Relaxed crystal structures

CsMnSe2 (C2/c), relaxed in r2SCAN+rVV10:
{"group": "C2/c", "cell": {"a": 6.889, "b": 13.357, "c": 6.249, "beta": 116.54}, "sites": [["Cs", "4e", 0, 0.1426, 0.25], ["Mn", "4e", 0, 0.5006, 0.25], ["Se", "8f", 0.149, 0.3829, 0.0751]]}

CsMn2Se3 (Cmcm), relaxed in r2SCAN+rVV10:
{"group": "Cmcm", "cell": {"a": 8.503, "b": 13.433, "c": 5.993}, "sites": [["Cs", "4c", 0.5, 0.2035, 0.25], ["Mn", "8e", 0.3288, 0.5, 0], ["Se", "4c", 0.5, 0.6076, 0.25], ["Se", "8g", 0.1841, 0.3935, 0.25]]}

CsMnSe2 (P6222), relaxed in r2SCAN+rVV10:
{"group": "P6_222", "cell": {"a": 6.923, "c": 9.344}, "sites": [["Cs", "3d", 0.5, 0, 0.5], ["Mn", "3a", 0, 0, 0], ["Se", "6j", 0.1518, 0.3036, 0.5]]}

Cs2MnSe2 (P42/m), relaxed in r2SCAN+rVV10:
{"group": "P4_2/m", "cell": {"a": 16.503, "c": 6.61}, "sites": [["Mn", "8k", 0.2998, 0.0907, 0.2485], ["Se", "4j", 0.4106, 0.1287, 0], ["Se", "4j", 0.1874, 0.0537, 0], ["Se", "4j", 0.7978, 0.2637, 0], ["Se", "4j", 0.0206, 0.3373, 0], ["Cs", "4j", 0.2323, 0.271, 0], ["Cs", "4j", 0.3625, 0.9035, 0], ["Cs", "4j", 0.9651, 0.1154, 0], ["Cs", "4j", 0.8495, 0.4825, 0]]}

Cs2MnSe2 (P2/m), relaxed in r2SCAN+rVV10:
{"group": "P2/m", "cell": {"a": 16.167, "b": 6.562, "c": 20.715, "beta": 106.55}, "sites": [["Mn", "4o", 0.3298, 0.2501, 0.3308], ["Mn", "2j", 0.5, 0.2552, 0], ["Mn", "4o", 0.8318, 0.2474, 0.333], ["Se", "2m", 0.456, 0, 0.3586], ["Se", "2m", 0.2052, 0, 0.3007], ["Se", "2n", 0.3311, 0.5, 0.2377], ["Se", "2n", 0.3255, 0.5, 0.4242], ["Se", "2n", 0.6268, 0.5, 0.028], ["Se", "2m", 0.4955, 0, 0.0918], ["Se", "2n", 0.9564, 0.5, 0.36], ["Se", "2n", 0.7067, 0.5, 0.3035], ["Se", "2m", 0.8374, 0, 0.2394], ["Se", "2m", 0.8278, 0, 0.426], ["Cs", "2m", 0.3153, 0, 0.1672], ["Cs", "2m", 0.3471, 0, 0.4948], ["Cs", "2n", 0.5439, 0.5, 0.396], ["Cs", "2n", 0.1159, 0.5, 0.266], ["Cs", "2n", 0.5036, 0.5, 0.1614], ["Cs", "2m", 0.707, 0, 0.0634], ["Cs", "2n", 0.818, 0.5, 0.1746], ["Cs", "2n", 0.8483, 0.5, 0.4964], ["Cs", "2m", 0.0458, 0, 0.3913], ["Cs", "2m", 0.619, 0, 0.2701]]}

Cs2MnSe2 (Ibam), relaxed in r2SCAN+rVV10:
{"group": "Ibam", "cell": {"a": 36.801, "b": 14.343, "c": 6.55}, "sites": [["Mn", "8f", 0.1952, 0, 0.25], ["Mn", "8f", 0.3993, 0, 0.25], ["Se", "8j", 0.2317, 0.1, 0], ["Se", "8j", 0.1576, 0.9061, 0], ["Se", "8j", 0.4368, 0.0971, 0], ["Se", "8j", 0.3629, 0.9033, 0], ["Cs", "8j", 0.1269, 0.1506, 0], ["Cs", "8j", 0.2654, 0.8554, 0], ["Cs", "8j", 0.3322, 0.1575, 0], ["Cs", "8j", 0.466, 0.853, 0]]}

Cs2MnSe2 (Pccm), relaxed in r2SCAN+rVV10:
{"group": "Pccm", "cell": {"a": 14.743, "b": 21.677, "c": 6.586}, "sites": [["Mn", "2e", 0, 0, 0.25], ["Mn", "8r", 0.2502, 0.3304, 0.2475], ["Se", "4q", 0.0927, 0.0635, 0], ["Se", "4q", 0.1572, 0.3953, 0], ["Se", "4q", 0.3416, 0.2659, 0], ["Se", "4q", 0.655, 0.3938, 0], ["Se", "4q", 0.8401, 0.2673, 0], ["Cs", "4q", 0.8279, 0.0982, 0], ["Cs", "4q", 0.4015, 0.4364, 0], ["Cs", "4q", 0.0837, 0.2289, 0], ["Cs", "4q", 0.9028, 0.4347, 0], ["Cs", "4q", 0.5829, 0.2349, 0]]}

Cs3Mn2Se4 (Cmcm), relaxed in r2SCAN+rVV10:
{"group": "Cmcm", "cell": {"a": 30.604, "b": 13.406, "c": 6.254}, "sites": [["Mn", "8e", 0.0739, 0, 0], ["Mn", "8e", 0.3387, 0, 0], ["Se", "8g", 0.0399, 0.1266, 0.25], ["Se", "8g", 0.1221, 0.9093, 0.25], ["Se", "8g", 0.2932, 0.1146, 0.25], ["Se", "8g", 0.3876, 0.9086, 0.25], ["Cs", "8g", 0.4291, 0.1695, 0.25], ["Cs", "8g", 0.2378, 0.8789, 0.25], ["Cs", "8g", 0.1629, 0.1826, 0.25]]}
